Relaxed surfaces of RhAuZn2 (P4/mmm)

Miller indices refer to the conventional cell with roughly a = 4.1 Å, c = 3.5 Å. A slab's termination, or an adsorbate's site, needn't be the most stable one. Unless it was free, the lattice is the bulk crystal's, which may come from another functional.

A (111) slab with C added as an adsorbate (4 Au, 1 C, 4 Rh and 8 Zn atoms), relaxed in RPBE with the first 8 atoms held:
17
Lattice="5.461 0 0 2.3457 4.9316 0 0 0 21.1229" pbc="T T F"
Au 1.427 0.901 5.824
Zn 4.162 0.93 5.848
Zn 2.627 3.359 5.848
Rh 5.312 3.356 6.129
Rh 3.081 1.946 8.204
Zn 5.829 1.922 8.199
Zn 4.24 4.438 8.199
Au 7 4.422 8.166
Rh 0.779 0.492 10.416
Zn 3.523 0.52 10.395
Zn 1.982 2.958 10.395
Au 4.69 2.962 10.491
Rh 6.412 4.051 12.604
Au 2.451 1.549 12.663
Zn 5.183 1.402 12.957
Zn 3.492 4.079 12.957
C 5.214 3.294 13.716

A (111) slab with C added as an adsorbate (4 Au, 1 C, 4 Rh and 8 Zn atoms), relaxed in RPBE with the first 8 atoms held:
17
Lattice="5.461 0 0 2.3457 4.9316 0 0 0 21.1229" pbc="T T F"
Au 1.427 0.901 5.824
Zn 4.162 0.93 5.848
Zn 2.627 3.359 5.848
Rh 5.312 3.356 6.129
Rh 3.081 1.946 8.204
Zn 5.829 1.922 8.199
Zn 4.24 4.438 8.199
Au 7 4.422 8.166
Rh 0.809 0.53 10.361
Zn 3.517 0.598 10.421
Zn 2.088 2.953 10.445
Au 4.844 2.974 10.551
Zn 4.029 4.541 12.618
Rh 6.772 4.469 12.632
Au 2.929 2.052 13.075
Zn 5.874 2.425 13.715
C 4.627 0.904 13.772

A (111) slab with C added as an adsorbate (4 Au, 1 C, 4 Rh and 8 Zn atoms), relaxed in RPBE with the first 8 atoms held:
17
Lattice="5.461 0 0 2.3457 4.9316 0 0 0 21.1229" pbc="T T F"
Au 1.427 0.901 5.824
Zn 4.162 0.93 5.848
Zn 2.627 3.359 5.848
Rh 5.312 3.356 6.129
Rh 3.081 1.946 8.204
Zn 5.829 1.922 8.199
Zn 4.24 4.438 8.199
Au 7 4.422 8.166
Rh 0.875 0.553 10.335
Zn 3.513 0.623 10.544
Zn 2.071 2.905 10.544
Au 4.818 3.044 10.557
C 7.726 4.881 11.819
Rh 6.517 4.117 12.929
Au 2.548 1.609 13.268
Zn 5.31 1.738 13.321
Zn 3.85 4.049 13.321

A (111) slab (4 Au, 4 Rh and 8 Zn atoms), relaxed in RPBE with the first 8 atoms held:
16
Lattice="5.461 0 0 2.3457 4.9316 0 0 0 21.1229" pbc="T T F"
Au 1.427 0.901 5.824
Zn 4.162 0.93 5.848
Zn 2.627 3.359 5.848
Rh 5.312 3.356 6.129
Rh 3.081 1.946 8.204
Zn 5.829 1.922 8.199
Zn 4.24 4.438 8.199
Au 7 4.422 8.166
Rh 0.798 0.504 10.417
Zn 3.51 0.524 10.423
Zn 1.981 2.945 10.424
Au 4.683 2.958 10.45
Rh 6.351 4.011 12.498
Au 2.433 1.536 12.788
Zn 5.157 1.511 12.776
Zn 3.579 4.007 12.776

A (111) slab with CH3 added as an adsorbate (4 Au, 1 C, 3 H, 4 Rh and 8 Zn atoms), relaxed in RPBE with the first 8 atoms held:
20
Lattice="5.461 0 0 2.3457 4.9316 0 0 0 21.1229" pbc="T T F"
Au 1.427 0.901 5.824
Zn 4.162 0.93 5.848
Zn 2.627 3.359 5.848
Rh 5.312 3.356 6.129
Rh 3.081 1.946 8.204
Zn 5.829 1.922 8.199
Zn 4.24 4.438 8.199
Au 7 4.422 8.166
Rh 0.791 0.499 10.413
Zn 3.52 0.519 10.445
Zn 1.98 2.956 10.445
Au 4.716 2.979 10.437
Zn 5.129 1.495 12.738
Zn 3.556 3.989 12.739
Rh 6.325 3.996 12.684
Au 2.403 1.52 12.775
C 6.439 4.068 14.846
H 6.441 3.041 15.232
H 5.561 4.6 15.23
H 7.34 4.577 15.215
